Relaxed surfaces of GaLiS2 (I-42d)

Miller indices refer to the conventional cell with roughly a = 9.2 Å, c = 7.9 Å. A slab's termination, or an adsorbate's site, needn't be the most stable one. Unless it was free, the lattice is the bulk crystal's, which may come from another functional.

A (110) slab (8 Ga, 8 Li and 16 S atoms), relaxed in r2SCAN with the first 16 atoms held:
32
Lattice="7.563 0 0 -3.5515 6.6772 0 0 0 24.8811" pbc="T T F"
Li 2.424 1.952 10.272
S 0.366 3.182 10.341
Ga 4.519 5.237 10.376
S 2.533 6.434 10.524
S 4.309 3.096 11.116
Ga 6.294 1.898 11.264
S -1.409 6.521 11.299
Li 0.648 5.29 11.368
Li 4.366 3.056 13.513
S 6.419 1.818 13.582
Ga -1.28 6.448 13.617
S 0.71 5.258 13.765
S 4.491 5.258 14.357
S 2.638 1.818 14.54
Ga 2.501 6.448 14.505
Li 0.585 3.056 14.61
S 0.919 4.985 6.883
S 6.31 1.861 7.225
Li -0.951 6.207 7.201
S 2.541 1.838 7.818
Ga 4.474 2.917 7.806
Ga 0.503 3.183 7.995
S 4.667 5.12 8.091
Li 2.462 6.263 8.051
Li 4.374 5.115 16.83
S 2.329 6.525 16.79
Ga 2.574 1.939 16.886
S 0.43 3.106 17.063
Ga 0.475 5.32 17.075
Li 5.926 2.075 17.68
S -1.32 6.445 17.656
S 3.97 3.152 17.998

A (310) slab (16 Ga, 16 Li and 32 S atoms), relaxed in r2SCAN:
64
Lattice="7.7895 0 0 -3.8948 14.4965 0 0 0 25.6357" pbc="T T F"
Li -1.545 10.199 7.337
S 0.43 11.623 7.608
Li 2.473 13.011 7.856
S 3.106 5.426 8.055
S -3.171 11.853 8.077
Ga 0.99 5.939 8.235
S -1.029 5.139 8.285
S 6.784 0.674 8.554
Ga -1.149 12.812 8.57
S 2.789 0.492 8.807
S 1.174 8.116 8.864
S 5.041 8.623 9.125
Ga 3.251 7.292 9.449
Li -0.971 7.258 9.719
Li 0.846 10.491 9.672
Ga 0.761 0.911 9.781
Li 4.916 0.892 9.872
Ga 4.651 10.699 10.043
Li 2.987 4.286 10.231
Ga -0.969 4.198 10.433
S 0.985 3.1 10.638
S 4.894 3.096 10.837
S -1.108 11.462 10.92
S 2.725 10.882 11.194
S 3.067 6.359 11.533
S -0.92 6.121 11.739
S -3.049 14.342 11.938
S 0.944 14.315 12.139
Ga -1.094 13.357 12.368
Li 2.882 12.963 12.458
Li 1.086 2.063 12.788
Li 1.086 6.635 12.848
Ga 4.932 6.665 12.774
Ga 4.932 2.033 12.862
Li -1.013 10.232 13.178
Ga 2.8 9.838 13.267
S 4.839 8.879 13.497
S 0.846 8.852 13.697
S 6.869 2.577 13.897
S 3.067 2.339 14.103
S -1.17 12.313 14.442
S 2.787 11.732 14.716
S 4.894 5.602 14.798
S 0.985 5.598 14.997
Ga -0.969 4.5 15.202
Li 2.987 4.412 15.404
Ga 0.756 12.495 15.592
Li 4.916 7.806 15.764
Li 6.819 1.44 15.916
Ga 0.761 7.787 15.854
Li -3.049 12.703 15.964
Ga 3.251 1.406 16.187
S 5.041 0.075 16.51
S 1.174 0.582 16.772
S 2.789 8.206 16.829
S -1.005 8.024 17.082
Ga 2.746 10.382 17.066
Ga 0.99 2.759 17.401
S 6.76 3.559 17.35
S 3.106 3.272 17.581
S 0.724 11.341 17.558
Li -1.422 10.183 17.78
S 4.325 11.571 18.028
Li 2.35 12.996 18.299

A (001) slab (12 Ga, 12 Li and 24 S atoms), relaxed in r2SCAN:
48
Lattice="9.1684 0 0 0 9.1684 0 0 0 23.8059" pbc="T T F"
S 8.441 2.567 6.834
S 0.727 6.601 6.834
Li 6.808 0.859 6.976
S 4.883 2.419 6.987
S 4.285 6.75 6.987
Li 2.361 8.309 6.976
Ga 6.715 3.576 7.582
Ga 2.454 5.592 7.582
Li 0.58 2.373 8.795
Li 8.589 6.796 8.795
S 2.268 0.544 8.927
S 6.901 8.624 8.927
Ga 3.862 2.201 8.977
Ga 5.306 6.967 8.977
S 2.394 3.999 9.128
S 6.775 5.169 9.128
Ga 6.936 0.609 10.896
S 5.139 2.084 10.853
S 8.625 2.179 10.949
S 0.543 6.989 10.949
S 4.029 7.084 10.853
Ga 2.232 8.56 10.896
Li 6.845 3.791 11.044
Li 2.324 5.377 11.044
Li 3.791 2.324 12.762
Li 5.377 6.845 12.762
S 2.179 0.543 12.857
Ga 0.609 2.232 12.91
Ga 8.56 6.936 12.91
S 6.989 8.625 12.857
S 2.084 4.029 12.953
S 7.084 5.139 12.953
S 5.169 2.394 14.678
S 3.999 6.775 14.678
Ga 6.967 3.862 14.829
Ga 2.201 5.306 14.829
S 8.624 2.268 14.879
S 0.544 6.901 14.879
Li 6.796 0.58 15.011
Li 2.373 8.589 15.011
Ga 3.576 2.454 16.224
Ga 5.592 6.715 16.224
Li 0.859 2.361 16.83
S 2.419 4.285 16.819
S 6.75 4.883 16.819
Li 8.309 6.808 16.83
S 2.567 0.727 16.972
S 6.601 8.441 16.972

A (332) slab (24 Ga, 24 Li and 48 S atoms), relaxed in r2SCAN with the first 32 atoms held:
96
Lattice="12.966 0 0 0 13.3624 0 0 0 23.9355" pbc="T T F"
S 1.142 6.633 10.809
S 8.583 13.315 10.809
Ga 10.901 0.02 10.941
Ga 11.789 6.701 10.941
S 1.917 0.033 10.974
Li 4.314 0.071 11.032
Li 2.169 4.517 11.018
S 7.808 6.714 10.974
Li 5.411 6.752 11.032
Li 7.556 11.198 11.018
S 4.566 4.547 11.081
Ga 8.548 4.568 11.109
Ga 1.177 11.249 11.109
S 5.158 11.228 11.081
S 10.866 4.643 11.237
S 11.824 11.325 11.237
S 7.625 3.228 12.699
S 2.1 9.909 12.699
Ga 5.306 3.296 12.831
Ga 4.418 9.977 12.831
Li 8.652 1.111 12.908
S 1.325 3.309 12.863
Li 11.894 3.346 12.922
Li 1.072 7.793 12.908
S 8.4 9.99 12.863
Li 10.797 10.027 12.922
S 11.049 1.141 12.971
Ga 2.065 1.162 12.999
Ga 7.66 7.843 12.999
S 11.641 7.822 12.971
S 4.383 1.238 13.126
S 5.341 7.919 13.126
S 8.773 6.674 6.695
S 0.951 13.355 6.695
S 7.946 0.349 7.208
S 5.185 4.59 7.185
S 1.779 7.03 7.208
S 4.54 11.271 7.185
Li 5.499 0.01 7.333
S 11.994 4.552 7.341
Li 7.477 4.803 7.308
Li 4.225 6.691 7.333
S 10.696 11.233 7.341
Li 2.247 11.484 7.308
Ga 10.675 6.319 7.557
Ga 12.015 13 7.557
Ga 1.102 5.096 7.997
Ga 8.623 11.777 7.997
Li 1.185 1.136 8.844
Li 8.539 7.817 8.844
S 2.141 3.359 8.867
S 7.583 10.04 8.867
Ga 4.535 3.556 8.974
Ga 5.189 10.237 8.974
Li 10.85 3.398 9.139
S 8.436 3.478 9.082
Li 11.841 10.079 9.139
S 1.289 10.159 9.082
S 11.668 1.169 9.18
Ga 7.603 1.379 9.237
S 11.022 7.85 9.18
Ga 2.121 8.061 9.237
S 5.309 1.405 9.338
S 4.416 8.086 9.338
S 8.523 6.557 14.638
S 1.201 13.238 14.638
S 1.979 6.544 14.748
S 7.745 13.225 14.748
Ga 11.776 0.002 14.842
Li 4.371 6.537 14.819
Ga 10.914 6.683 14.842
Li 5.353 13.218 14.819
S 5.185 4.35 14.855
Li 7.691 4.337 14.898
Ga 1.055 4.407 14.917
Li 2.034 11.019 14.898
S 4.54 11.031 14.855
Ga 8.669 11.088 14.917
S 11.755 4.509 15
S 10.935 11.191 15
Ga 4.112 2.804 16.017
Ga 5.613 9.485 16.017
Ga 7.34 1.425 16.34
Ga 2.384 8.106 16.34
Li 10.62 2.958 16.476
Li 12.07 9.639 16.476
S 2.045 3.25 16.638
S 7.68 9.931 16.638
Li 0.834 1.153 16.654
Li 8.89 7.835 16.654
S 11.526 0.889 16.819
S 11.165 7.57 16.819
S 5.151 1.091 16.937
S 8.311 3.212 16.899
S 4.573 7.772 16.937
S 1.413 9.893 16.899
